Relaxed point defects in GeTe (R-3m)

Each is one defect in a periodic cell, named by the atoms that it adds and removes. Nearby atoms may have rearranged, and its site needn't be the most stable one. Unless it was free, the lattice is the bulk crystal's, which may come from another functional.

As in place of one Ge atom (AsGe31Te32, net moment 0.8 μB), relaxed in r2SCAN:
64
Lattice="8.0513 -4.6484 -8.546 0 9.2968 -8.546 0 0 25.6381" pbc="T T T"
Ge 8.042 2.3 -13.744
Ge 6.013 5.815 -13.744
Te 5.805 3.352 -10.147
Te 8.047 -2.347 -6.672
Te 6.048 1.156 -6.705
Te 4.025 4.659 -6.705
Te 1.991 8.142 -6.672
Ge 4.039 0.007 -5.216
Ge 2.026 3.494 -5.216
Ge 6.049 3.492 -5.233
Ge 6.022 -1.168 -3.342
Ge 4.023 2.322 -3.315
Ge 8.047 2.318 -3.336
Ge 1.999 5.799 -3.342
Ge 6.031 5.81 -3.336
Te 8.037 4.64 -1.851
Te 4.042 -2.328 -1.829
Te 2.017 1.164 -1.84
Te 6.051 1.15 -1.845
Te 0.005 4.665 -1.829
Te 4.021 4.665 -1.845
Te 6.048 -1.156 1.819
Te 4.07 2.35 1.774
Te 2.023 5.816 1.819
Ge 4.038 -2.308 3.313
Ge 6.014 1.195 3.262
Ge 4.042 4.611 3.262
Ge 0.02 4.651 3.313
Ge 1.917 1.107 3.42
Ge 4.107 0.046 5.155
As 0.13 0.075 5.223
Ge 2.094 3.533 5.155
Ge 6.074 3.507 5.198
Te 2.047 -1.107 6.629
Te 0.065 2.326 6.629
Te 6.027 -1.155 6.68
Te 4.061 2.344 6.666
Te 2.014 5.797 6.68
Te 6.064 -3.457 10.38
Te 0.009 0.005 10.388
Te 4.035 0.008 10.41
Te 8.049 0.008 10.417
Te 2.025 3.49 10.41
Te 6.038 3.486 10.418
Te 0.039 6.98 10.38
Te 4.031 6.967 10.417
Ge 2.024 -1.169 11.866
Ge 6.033 -1.177 11.893
Ge 0 2.338 11.866
Ge 4.035 2.329 11.9
Ge 1.997 5.813 11.893
Ge 4.027 -2.319 13.75
Ge 2.004 1.157 13.778
Ge 0.005 4.647 13.75
Ge 5.998 1.227 13.858
Ge 4.062 4.581 13.858
Te 6.045 -3.481 15.235
Te 0.008 6.976 15.235
Te 4.002 -0.047 15.254
Te 1.961 3.489 15.254
Te 2.028 1.171 18.944
Ge 0.007 0.004 20.408
Ge 2.033 -1.168 22.322
Ge 0.005 2.344 22.322

As in place of one Te atom (AsGe32Te31), relaxed in r2SCAN:
64
Lattice="8.0513 -4.6484 -8.546 0 9.2968 -8.546 0 0 25.6381" pbc="T T T"
Te 6.045 3.49 -10.373
Te 6.064 1.195 -6.702
Te 4.067 4.654 -6.702
Ge 6.222 3.592 -5.296
Ge 6.041 -3.484 -5.21
Ge 4.055 0.025 -5.227
Ge 2.05 3.499 -5.227
Ge 0.004 6.974 -5.21
Ge 6.046 -1.153 -3.309
Ge 4.049 2.338 -3.337
Ge 2.024 5.812 -3.309
Te 2.023 1.168 -1.851
Te 4.029 -2.322 -1.842
Te 6.045 1.166 -1.837
Te 0.004 4.65 -1.842
Te 4.032 4.652 -1.837
Te 6.058 -1.195 1.844
Te 1.994 5.844 1.844
Te 2.018 -1.161 1.857
Te 0.004 2.328 1.857
Te 4.028 2.326 1.856
Ge 4.043 -2.33 3.315
Ge 6.049 1.13 3.319
Ge 2.017 1.165 3.336
Ge 0.003 4.666 3.315
Ge 4.003 4.674 3.319
Ge 6.061 -3.494 5.234
Ge 0.004 0.002 5.243
Ge 4.033 -0.004 5.236
Ge 2.013 3.495 5.236
Ge 6.046 3.49 5.219
Ge 0.005 6.996 5.234
Te 2.015 -1.159 6.719
Te 6.043 -1.162 6.709
Te 0.004 2.324 6.719
Te 4.03 2.327 6.704
Te 2.015 5.814 6.709
Te 6.036 -3.481 10.393
As 0.004 0.002 10.435
Te 3.992 0.006 10.39
Te 2.001 3.454 10.39
Te 6.041 3.488 10.403
Te 0.004 6.967 10.393
Ge 1.836 -1.056 11.797
Ge 0.004 2.118 11.797
Ge 6.009 -1.149 11.864
Ge 4.016 2.319 11.861
Ge 2.009 5.778 11.864
Ge 4.012 -2.311 13.755
Ge 1.999 1.154 13.78
Ge 6.035 1.164 13.783
Ge 0.004 4.63 13.755
Ge 4.026 4.645 13.783
Te 6.036 -3.481 15.241
Te 0.004 6.968 15.241
Te 0.004 0.002 15.278
Te 4.027 0.003 15.255
Te 2.016 3.486 15.255
Te 4.03 -2.322 18.948
Te 2.023 1.168 18.939
Te 0.004 4.652 18.948
Ge 0.003 0.002 20.413
Ge 2.014 -1.158 22.311
Ge 0.005 2.323 22.311
